Relaxed structures: Cmcm Pd3Te2(110) on Fm-3m Au(111)

2 cells of Pd3Te2(110) on 14 of Au(111), with [001] along [2-31]; the film is strained by +0.4% and −3.5% in the plane and +2.4% along its normal. The learned potential PET-MAD placed the film on the substrate, for up to three pairs of terminations. DFT then relaxed up to 6 Å on each side of the interface, with the rest of the substrate held and the rest of the film rigid, and the same atoms of each slab alone.

The interface (70 Au, 48 Pd and 32 Te atoms), relaxed in r2SCAN+rVV10:
150
Lattice="-1.4537 7.5535 0 -13.0831 -2.5178 0 0 0 38.4" pbc="T T F"
Au -13.082 -0.842 6.503
Au -10.174 -0.842 6.503
Au -7.267 -0.842 6.503
Au -11.628 1.676 6.503
Au -8.721 1.676 6.503
Au -5.813 1.676 6.503
Au -2.906 1.676 6.503
Au -13.082 4.194 6.503
Au -10.174 4.194 6.503
Au -7.267 4.194 6.503
Au -4.36 4.194 6.503
Au -1.452 4.194 6.503
Au -5.813 6.712 6.503
Au -2.906 6.712 6.503
Au -11.629 -0.004 8.931
Au -8.722 -0.004 8.931
Au -5.815 -0.004 8.931
Au -2.907 -0.004 8.931
Au -13.083 2.514 8.931
Au -10.176 2.514 8.931
Au -7.268 2.514 8.931
Au -4.361 2.514 8.931
Au -1.454 2.514 8.931
Au -11.629 5.032 8.931
Au -8.722 5.032 8.931
Au -5.815 5.032 8.931
Au -2.907 5.032 8.931
Au -1.454 7.55 8.931
Au -11.629 -1.679 11.302
Au -8.722 -1.679 11.302
Au -13.083 0.839 11.302
Au -10.176 0.839 11.302
Au -7.268 0.839 11.302
Au -4.361 0.839 11.302
Au -1.454 0.839 11.302
Au -11.629 3.357 11.302
Au -8.722 3.357 11.302
Au -5.815 3.357 11.302
Au -2.907 3.357 11.302
Au -7.268 5.875 11.302
Au -4.361 5.875 11.302
Au -1.454 5.875 11.302
Au -7.199 -0.874 13.649
Au -10.166 -0.832 13.629
Au -11.66 1.69 13.625
Au -8.671 1.677 13.628
Au -2.926 1.728 13.617
Au -10.144 4.215 13.603
Au -4.38 4.258 13.646
Au -2.862 6.718 13.6
Au -13.115 -0.883 13.695
Au -4.389 -0.82 13.688
Au -7.22 4.135 13.716
Au -13.105 4.21 13.69
Au -1.438 4.194 13.655
Au -5.843 1.635 13.78
Au -2.743 0.033 15.813
Au -11.697 -0.04 15.919
Au -8.569 -0.011 15.889
Au -10.181 2.528 15.853
Au -4.387 2.698 15.927
Au -8.683 4.932 16.012
Au -11.646 4.987 15.959
Au -2.797 5.174 15.976
Au -13.063 2.575 16.134
Au -1.384 2.638 16.079
Au -5.795 5.113 16.134
Au -5.834 -0.084 16.422
Au -7.153 2.527 16.598
Au -12.933 -2.424 16.79
Te -10.22 0.233 18.136
Te -3.634 1.222 18.092
Pd -3.039 3.793 18.318
Pd -10.243 5.52 18.265
Pd -3.429 6.624 18.332
Pd -9.333 2.821 18.376
Pd -7.391 4.764 18.455
Pd -7.604 0.56 18.614
Pd -1.091 1.76 18.741
Pd -13.975 3.085 18.714
Pd -11.622 -1.746 19.401
Pd -5.701 2.435 19.441
Pd -5.142 -0.373 19.528
Pd -12.238 1.065 19.646
Te -11.542 3.636 19.599
Te -5.044 4.986 19.608
Te -1.621 3.657 20.645
Te -8.823 6.089 20.555
Te -8.095 2.35 20.729
Te -2.24 7.382 20.674
Te -11.213 -0.248 21.676
Te -4.698 1.101 21.665
Pd -10.662 2.357 21.936
Pd -4.146 3.687 21.86
Pd -11.179 5.117 21.853
Pd -4.666 6.452 21.913
Pd -8.68 0.249 22.346
Pd -2.159 1.557 22.357
Pd -8.565 4.253 22.637
Pd -2.035 5.489 22.67
Pd -12.66 -1.898 23.162
Pd -6.118 -0.639 23.162
Pd -13.196 0.858 23.161
Pd -6.655 2.117 23.161
Te -12.586 3.456 23.457
Te -6.045 4.715 23.457
Te -8.474 -1.626 24.436
Te -1.933 -0.367 24.436
Te -9.196 2.156 24.438
Te -2.654 3.415 24.438
Te -12.348 -0.41 25.413
Te -5.807 0.849 25.413
Pd -11.738 2.189 25.708
Pd -5.196 3.448 25.708
Pd -12.275 4.942 25.709
Pd -5.733 6.201 25.709
Pd -9.832 0.07 26.203
Pd -3.29 1.329 26.203
Pd -9.68 4.022 26.474
Pd -3.138 5.281 26.474
Pd -7.247 -0.86 26.969
Pd -0.706 0.399 26.969
Pd -7.777 1.899 26.975
Pd -1.235 3.158 26.975
Te -13.702 3.243 27.376
Te -7.161 4.502 27.376
Te -10.346 1.968 28.175
Te -3.804 3.227 28.175
Te -11.062 5.671 28.177
Te -4.521 6.93 28.177
Te -13.398 -0.619 29.23
Te -6.857 0.64 29.23
Pd -12.89 1.971 29.76
Pd -6.349 3.23 29.76
Pd -13.416 4.716 29.759
Pd -6.874 5.975 29.759
Pd -10.851 -0.126 29.91
Pd -4.309 1.133 29.91
Pd -10.757 3.807 30.334
Pd -4.215 5.066 30.334
Pd -8.257 -1.119 30.608
Pd -1.716 0.14 30.608
Pd -8.81 1.756 30.607
Pd -2.268 3.015 30.607
Te -8.262 4.287 31.368
Te -1.72 5.546 31.368
Te -10.472 -1.897 31.863
Te -3.931 -0.638 31.863
Te -11.153 1.657 31.862
Te -4.611 2.916 31.862

The strained slab of Cmcm Pd3Te2(110) alone (48 Pd and 32 Te atoms), relaxed in r2SCAN+rVV10:
80
Lattice="-1.4537 7.5535 0 -13.0831 -2.5178 0 0 0 28" pbc="T T F"
Te -10.329 -0.012 6.906
Te -3.788 1.247 6.906
Pd -9.812 2.466 7.798
Pd -3.27 3.725 7.797
Pd -10.382 5.433 7.799
Pd -3.841 6.692 7.799
Pd -7.91 0.454 8.06
Pd -1.368 1.713 8.06
Pd -7.815 4.389 8.236
Pd -1.274 5.648 8.236
Pd -11.766 -1.7 8.561
Pd -5.225 -0.441 8.561
Pd -12.291 1.022 8.56
Pd -5.749 2.281 8.56
Te -11.837 3.615 8.855
Te -5.296 4.874 8.855
Te -7.444 -1.406 9.885
Te -0.903 -0.147 9.885
Te -8.169 2.354 9.883
Te -1.627 3.613 9.883
Te -11.317 -0.201 10.791
Te -4.775 1.058 10.791
Pd -10.716 2.388 11.121
Pd -4.174 3.647 11.122
Pd -11.254 5.169 11.122
Pd -4.712 6.428 11.122
Pd -8.775 0.287 11.619
Pd -2.233 1.546 11.619
Pd -8.584 4.242 11.875
Pd -2.042 5.501 11.875
Pd -12.699 -1.895 12.378
Pd -6.157 -0.637 12.378
Pd -13.235 0.861 12.378
Pd -6.693 2.12 12.378
Te -12.625 3.459 12.673
Te -6.084 4.718 12.673
Te -8.513 -1.623 13.652
Te -1.972 -0.364 13.652
Te -9.235 2.159 13.655
Te -2.693 3.418 13.655
Te -12.387 -0.407 14.63
Te -5.845 0.852 14.63
Pd -11.776 2.192 14.924
Pd -5.235 3.451 14.924
Pd -12.313 4.945 14.925
Pd -5.772 6.204 14.925
Pd -9.871 0.073 15.419
Pd -3.329 1.332 15.419
Pd -9.719 4.025 15.691
Pd -3.177 5.284 15.691
Pd -7.286 -0.857 16.185
Pd -0.745 0.402 16.185
Pd -7.815 1.902 16.192
Pd -1.274 3.161 16.192
Te -13.741 3.246 16.593
Te -7.199 4.505 16.593
Te -10.385 1.971 17.392
Te -3.843 3.23 17.392
Te -11.101 5.674 17.393
Te -4.56 6.933 17.393
Te -13.437 -0.616 18.446
Te -6.896 0.643 18.446
Pd -12.929 1.974 18.976
Pd -6.388 3.233 18.976
Pd -13.455 4.72 18.976
Pd -6.913 5.978 18.976
Pd -10.889 -0.123 19.127
Pd -4.348 1.136 19.127
Pd -10.796 3.81 19.55
Pd -4.254 5.069 19.55
Pd -8.296 -1.116 19.825
Pd -1.754 0.143 19.825
Pd -8.848 1.759 19.823
Pd -2.307 3.018 19.823
Te -8.3 4.29 20.584
Te -1.759 5.549 20.584
Te -10.511 -1.894 21.079
Te -3.97 -0.635 21.079
Te -11.191 1.66 21.079
Te -4.65 2.919 21.079

The interface (70 Au, 48 Pd and 32 Te atoms), relaxed in r2SCAN+rVV10:
150
Lattice="-1.4537 7.5535 0 -13.0831 -2.5178 0 0 0 40.32" pbc="T T F"
Au -13.082 -0.842 7.161
Au -10.174 -0.842 7.161
Au -7.267 -0.842 7.161
Au -11.628 1.676 7.161
Au -8.721 1.676 7.161
Au -5.813 1.676 7.161
Au -2.906 1.676 7.161
Au -13.082 4.194 7.161
Au -10.174 4.194 7.161
Au -7.267 4.194 7.161
Au -4.36 4.194 7.161
Au -1.452 4.194 7.161
Au -5.813 6.712 7.161
Au -2.906 6.712 7.161
Au -11.629 -0.004 9.589
Au -8.722 -0.004 9.589
Au -5.815 -0.004 9.589
Au -2.907 -0.004 9.589
Au -13.083 2.514 9.589
Au -10.176 2.514 9.589
Au -7.268 2.514 9.589
Au -4.361 2.514 9.589
Au -1.454 2.514 9.589
Au -11.629 5.032 9.589
Au -8.722 5.032 9.589
Au -5.815 5.032 9.589
Au -2.907 5.032 9.589
Au -1.454 7.55 9.589
Au -11.629 -1.679 11.96
Au -8.722 -1.679 11.96
Au -13.083 0.839 11.96
Au -10.176 0.839 11.96
Au -7.268 0.839 11.96
Au -4.361 0.839 11.96
Au -1.454 0.839 11.96
Au -11.629 3.357 11.96
Au -8.722 3.357 11.96
Au -5.815 3.357 11.96
Au -2.907 3.357 11.96
Au -7.268 5.875 11.96
Au -4.361 5.875 11.96
Au -1.454 5.875 11.96
Au -13.044 -0.755 14.266
Au -7.269 -0.834 14.314
Au -4.371 -0.804 14.271
Au -11.562 1.647 14.342
Au -8.739 1.665 14.323
Au -5.811 1.668 14.323
Au -2.88 1.713 14.305
Au -13.077 4.202 14.313
Au -10.179 4.154 14.303
Au -7.278 4.164 14.285
Au -4.33 4.204 14.294
Au -1.455 4.244 14.325
Au -10.183 -0.832 14.352
Au -2.869 6.724 14.367
Au -5.768 5.121 16.525
Au -12.904 -2.166 16.588
Au -2.883 0.058 16.58
Au -12.894 2.43 16.586
Au -1.356 2.585 16.647
Au -11.57 4.982 16.608
Au -8.745 5.041 16.595
Au -8.746 0.001 16.678
Au -7.327 2.464 16.672
Au -4.485 2.491 16.713
Au -5.844 0.057 16.833
Au -3.01 4.903 16.815
Au -10.124 2.45 16.983
Au -11.818 0.255 17.935
Te -14.257 3.602 18.645
Te -7.024 4.62 18.834
Pd -2.809 2.769 18.893
Pd -7.242 -0.926 19.074
Te -9.748 -1.814 19.178
Te -3.019 0.068 19.238
Pd -9.376 0.855 19.328
Pd -0.604 1.118 19.273
Pd -6.822 2.01 19.363
Pd -9.43 3.677 19.489
Pd -3.416 5.26 19.696
Pd -13.539 1.446 20.055
Pd -5.222 0.244 20.673
Te -4.643 2.925 20.744
Pd -11.554 -0.517 20.787
Pd -12.818 4.243 20.805
Te -11.093 2.134 20.922
Pd -5.858 5.204 21.093
Te -7.687 0.631 21.641
Te -1.028 1.991 21.915
Te -8.375 4.424 22.093
Te -1.951 5.661 22.082
Te -10.73 -1.864 22.954
Te -4.189 -0.518 23.015
Pd -3.602 2.085 23.064
Pd -10.191 0.737 23.151
Pd -10.688 3.485 23.302
Pd -4.194 4.798 23.367
Pd -8.198 -1.32 23.569
Pd -1.66 -0.066 23.685
Pd -8.036 2.448 23.817
Pd -1.529 3.801 23.957
Pd -12.719 -0.828 24.461
Pd -6.177 0.431 24.461
Pd -13.636 3.97 24.462
Pd -7.095 5.229 24.462
Te -12.109 1.771 24.756
Te -5.567 3.03 24.756
Te -8.718 0.471 25.738
Te -2.177 1.73 25.738
Te -9.45 4.242 25.736
Te -2.909 5.501 25.736
Te -11.871 -2.095 26.713
Te -5.329 -0.836 26.713
Pd -11.26 0.503 27.008
Pd -4.719 1.762 27.008
Pd -11.797 3.256 27.009
Pd -5.255 4.515 27.009
Pd -9.354 -1.616 27.503
Pd -2.813 -0.357 27.503
Pd -9.155 2.396 27.728
Pd -2.613 3.655 27.728
Pd -7.277 0.23 28.201
Pd -0.736 1.489 28.201
Pd -8.196 5.039 28.332
Pd -1.655 6.298 28.332
Te -13.198 1.569 28.645
Te -6.657 2.828 28.645
Te -9.798 0.344 29.378
Te -3.257 1.603 29.378
Te -10.614 4.026 29.579
Te -4.073 5.284 29.579
Te -12.805 -2.113 30.524
Te -6.263 -0.854 30.524
Pd -12.892 3.187 30.863
Pd -6.35 4.446 30.863
Pd -12.354 0.489 31.064
Pd -5.812 1.748 31.064
Pd -10.272 -1.686 31.184
Pd -3.73 -0.427 31.184
Pd -10.266 2.296 31.605
Pd -3.724 3.555 31.605
Pd -9.15 4.88 31.619
Pd -2.609 6.138 31.619
Pd -8.268 0.265 31.803
Pd -1.727 1.524 31.803
Te -7.794 2.818 32.581
Te -1.252 4.077 32.581
Te -10.579 0.125 33.106
Te -4.037 1.384 33.106

The strained slab of Cmcm Pd3Te2(110) alone (48 Pd and 32 Te atoms), relaxed in r2SCAN+rVV10:
80
Lattice="-1.4537 7.5535 0 -13.0831 -2.5178 0 0 0 28" pbc="T T F"
Te -14.163 3.37 6.678
Te -7.62 4.629 6.678
Te -9.795 -1.486 7.153
Te -3.254 -0.228 7.154
Pd -9.834 3.915 7.961
Pd -3.292 5.174 7.962
Pd -9.294 0.907 8.145
Pd -2.752 2.165 8.144
Pd -7.313 -1.066 8.201
Pd -0.771 0.193 8.201
Pd -13.774 1.541 8.546
Pd -7.233 2.799 8.546
Pd -12.661 4.368 8.684
Pd -6.12 5.626 8.687
Pd -11.737 -0.479 8.888
Pd -5.196 0.78 8.888
Te -11.277 2.129 9.21
Te -4.735 3.386 9.21
Te -7.613 0.718 10.163
Te -1.071 1.978 10.162
Te -8.452 4.497 10.394
Te -1.911 5.756 10.395
Te -10.8 -1.878 11.087
Te -4.258 -0.619 11.088
Pd -10.188 0.735 11.395
Pd -3.646 1.995 11.394
Pd -10.719 3.482 11.559
Pd -4.177 4.741 11.559
Pd -8.322 -1.334 12.011
Pd -1.781 -0.075 12.012
Pd -8.076 2.549 12.284
Pd -1.534 3.807 12.284
Pd -12.724 -0.814 12.731
Pd -6.182 0.445 12.731
Pd -13.641 3.983 12.732
Pd -7.1 5.242 12.732
Te -12.114 1.784 13.027
Te -5.573 3.043 13.027
Te -8.724 0.484 14.008
Te -2.182 1.743 14.008
Te -9.456 4.255 14.006
Te -2.914 5.514 14.006
Te -11.876 -2.082 14.983
Te -5.334 -0.823 14.983
Pd -11.265 0.517 15.278
Pd -4.724 1.776 15.278
Pd -11.802 3.27 15.279
Pd -5.261 4.528 15.279
Pd -9.36 -1.602 15.773
Pd -2.818 -0.343 15.773
Pd -9.16 2.409 15.998
Pd -2.619 3.668 15.998
Pd -7.283 0.243 16.471
Pd -0.741 1.502 16.471
Pd -8.201 5.053 16.603
Pd -1.66 6.312 16.603
Te -13.204 1.583 16.915
Te -6.662 2.842 16.915
Te -9.803 0.357 17.649
Te -3.262 1.616 17.649
Te -10.619 4.039 17.849
Te -4.078 5.298 17.849
Te -12.81 -2.1 18.794
Te -6.269 -0.841 18.794
Pd -12.897 3.2 19.133
Pd -6.355 4.459 19.133
Pd -12.359 0.502 19.334
Pd -5.817 1.761 19.334
Pd -10.277 -1.672 19.455
Pd -3.735 -0.413 19.455
Pd -10.271 2.309 19.875
Pd -3.729 3.568 19.875
Pd -9.155 4.893 19.89
Pd -2.614 6.152 19.89
Pd -8.273 0.278 20.073
Pd -1.732 1.537 20.073
Te -7.799 2.831 20.851
Te -1.257 4.09 20.851
Te -10.584 0.138 21.377
Te -4.042 1.397 21.377

The interface (70 Au, 48 Pd and 32 Te atoms), relaxed in r2SCAN+rVV10:
150
Lattice="-1.4537 7.5535 0 -13.0831 -2.5178 0 0 0 40.32" pbc="T T F"
Au -13.082 -0.842 7.195
Au -10.174 -0.842 7.195
Au -7.267 -0.842 7.195
Au -11.628 1.676 7.195
Au -8.721 1.676 7.195
Au -5.813 1.676 7.195
Au -2.906 1.676 7.195
Au -13.082 4.194 7.195
Au -10.174 4.194 7.195
Au -7.267 4.194 7.195
Au -4.36 4.194 7.195
Au -1.452 4.194 7.195
Au -5.813 6.712 7.195
Au -2.906 6.712 7.195
Au -11.629 -0.004 9.623
Au -8.722 -0.004 9.623
Au -5.815 -0.004 9.623
Au -2.907 -0.004 9.623
Au -13.083 2.514 9.623
Au -10.176 2.514 9.623
Au -7.268 2.514 9.623
Au -4.361 2.514 9.623
Au -1.454 2.514 9.623
Au -11.629 5.032 9.623
Au -8.722 5.032 9.623
Au -5.815 5.032 9.623
Au -2.907 5.032 9.623
Au -1.454 7.55 9.623
Au -11.629 -1.679 11.994
Au -8.722 -1.679 11.994
Au -13.083 0.839 11.994
Au -10.176 0.839 11.994
Au -7.268 0.839 11.994
Au -4.361 0.839 11.994
Au -1.454 0.839 11.994
Au -11.629 3.357 11.994
Au -8.722 3.357 11.994
Au -5.815 3.357 11.994
Au -2.907 3.357 11.994
Au -7.268 5.875 11.994
Au -4.361 5.875 11.994
Au -1.454 5.875 11.994
Au -13.057 -0.839 14.32
Au -4.346 -0.831 14.32
Au -11.604 1.694 14.34
Au -5.813 1.704 14.333
Au -13.053 4.215 14.328
Au -7.29 4.22 14.325
Au -4.356 4.164 14.337
Au -1.443 4.193 14.31
Au -2.931 6.727 14.345
Au -10.136 -0.842 14.381
Au -7.288 -0.817 14.373
Au -8.748 1.674 14.383
Au -2.918 1.664 14.398
Au -10.17 4.202 14.412
Au -13.086 -2.479 16.642
Au -5.754 0.022 16.61
Au -7.29 2.616 16.635
Au -5.749 5.024 16.632
Au -2.882 4.957 16.636
Au -11.585 0.04 16.68
Au -13.036 2.533 16.651
Au -1.467 2.507 16.67
Au -10.181 2.564 16.846
Au -8.79 5.077 16.777
Au -8.786 -0.043 16.897
Au -2.877 0.006 16.891
Au -4.338 2.492 16.875
Au -11.668 5.07 16.862
Te -7.3 1.108 18.983
Pd -4.326 5.622 18.993
Te -1.546 5.995 18.985
Te -13.322 -0.164 19.127
Te -7.174 5.217 19.081
Pd -4.695 0.249 19.216
Pd -10.698 0.151 19.344
Te -10.643 2.805 19.617
Pd -12.364 4.923 19.559
Te -4.131 2.991 19.673
Pd -13.022 1.969 20.635
Pd -6.563 3.168 20.714
Pd -6.754 -0.734 20.916
Pd -0.226 0.412 20.903
Pd -8.801 1.347 21.228
Te -9.373 -1.312 21.338
Te -2.878 -0.078 21.304
Pd -2.036 2.565 21.303
Pd -9.108 4.158 21.387
Pd -2.73 5.312 21.351
Te -12.69 0.033 22.649
Te -6.163 1.305 22.645
Te -13.414 3.812 22.614
Te -6.865 5.085 22.663
Te -9.571 2.576 23.511
Te -3.027 3.827 23.514
Pd -10.118 -0.038 23.657
Pd -3.593 1.22 23.658
Pd -11.061 4.799 23.712
Pd -4.503 6.064 23.682
Pd -12.058 2.106 24.301
Pd -5.517 3.365 24.301
Pd -12.213 -1.834 24.573
Pd -5.671 -0.575 24.573
Pd -7.586 1.543 25.055
Pd -1.044 2.802 25.055
Pd -8.111 4.301 25.055
Pd -1.569 5.56 25.055
Te -8.188 -1.066 25.35
Te -1.646 0.193 25.35
Te -11.574 0.242 26.329
Te -5.032 1.501 26.329
Te -12.307 4.022 26.331
Te -5.766 5.281 26.331
Te -8.428 2.809 27.307
Te -1.886 4.068 27.307
Pd -9.029 0.198 27.602
Pd -2.487 1.456 27.602
Pd -9.959 4.996 27.601
Pd -3.418 6.255 27.601
Pd -10.93 2.322 28.145
Pd -4.388 3.581 28.145
Pd -11.116 -1.628 28.366
Pd -4.575 -0.369 28.366
Pd -13.034 0.495 28.852
Pd -6.492 1.754 28.852
Pd -13.561 3.239 28.861
Pd -7.02 4.498 28.861
Te -7.086 -0.856 29.164
Te -0.545 0.403 29.164
Te -10.425 0.417 30.117
Te -3.884 1.675 30.117
Te -11.166 4.276 30.117
Te -4.625 5.535 30.117
Te -7.599 2.956 31.108
Te -1.057 4.215 31.108
Pd -8.033 0.358 31.42
Pd -1.492 1.617 31.42
Pd -8.964 5.211 31.416
Pd -2.422 6.47 31.416
Pd -10.114 2.476 31.711
Pd -3.572 3.734 31.711
Pd -10.148 -1.449 31.987
Pd -3.607 -0.19 31.987
Pd -12.103 0.54 32.142
Pd -5.561 1.799 32.142
Pd -12.679 3.525 32.136
Pd -6.137 4.784 32.136
Te -12.586 -1.921 33.069
Te -6.045 -0.663 33.069

The strained slab of Cmcm Pd3Te2(110) alone (48 Pd and 32 Te atoms), relaxed in r2SCAN+rVV10:
80
Lattice="-1.4537 7.5535 0 -13.0831 -2.5178 0 0 0 28" pbc="T T F"
Te -13.498 -0.195 6.963
Te -6.955 1.064 6.962
Te -14.259 3.752 6.957
Te -7.719 5.011 6.958
Te -10.533 2.421 7.464
Te -3.991 3.68 7.464
Pd -11.138 -0.106 8.206
Pd -4.596 1.153 8.206
Pd -12.034 4.548 8.196
Pd -5.493 5.807 8.195
Pd -13.025 1.944 8.429
Pd -6.483 3.203 8.428
Pd -13.171 -2.002 8.861
Pd -6.629 -0.742 8.861
Pd -8.642 1.369 9.093
Pd -2.101 2.627 9.094
Pd -9.165 4.096 9.084
Pd -2.623 5.355 9.084
Te -9.162 -1.235 9.539
Te -2.62 0.023 9.538
Te -12.646 0.088 10.63
Te -6.104 1.347 10.63
Te -13.357 3.823 10.632
Te -6.815 5.082 10.632
Te -9.512 2.633 11.426
Te -2.971 3.893 11.426
Pd -10.102 0.019 11.782
Pd -3.56 1.279 11.781
Pd -11.035 4.841 11.8
Pd -4.494 6.1 11.8
Pd -12.027 2.144 12.318
Pd -5.485 3.403 12.318
Pd -12.181 -1.796 12.589
Pd -5.64 -0.537 12.589
Pd -7.555 1.581 13.071
Pd -1.013 2.84 13.071
Pd -8.08 4.339 13.071
Pd -1.538 5.598 13.071
Te -8.156 -1.028 13.366
Te -1.615 0.231 13.366
Te -11.542 0.28 14.346
Te -5.001 1.539 14.346
Te -12.276 4.061 14.348
Te -5.734 5.319 14.348
Te -8.396 2.848 15.323
Te -1.855 4.107 15.323
Pd -8.997 0.236 15.619
Pd -2.456 1.495 15.619
Pd -9.928 5.034 15.617
Pd -3.386 6.293 15.617
Pd -10.898 2.361 16.161
Pd -4.356 3.62 16.161
Pd -11.085 -1.59 16.383
Pd -4.544 -0.331 16.383
Pd -13.002 0.534 16.869
Pd -6.461 1.793 16.869
Pd -13.53 3.278 16.878
Pd -6.988 4.537 16.878
Te -7.055 -0.817 17.181
Te -0.513 0.442 17.181
Te -10.394 0.455 18.134
Te -3.852 1.714 18.134
Te -11.135 4.315 18.134
Te -4.593 5.574 18.134
Te -7.567 2.994 19.124
Te -1.026 4.253 19.124
Pd -8.002 0.397 19.437
Pd -1.46 1.655 19.437
Pd -8.933 5.249 19.432
Pd -2.391 6.508 19.432
Pd -10.082 2.514 19.727
Pd -3.541 3.773 19.727
Pd -10.117 -1.411 20.003
Pd -3.576 -0.152 20.003
Pd -12.071 0.578 20.159
Pd -5.53 1.837 20.159
Pd -12.648 3.564 20.152
Pd -6.106 4.823 20.152
Te -12.555 -1.883 21.085
Te -6.013 -0.624 21.085
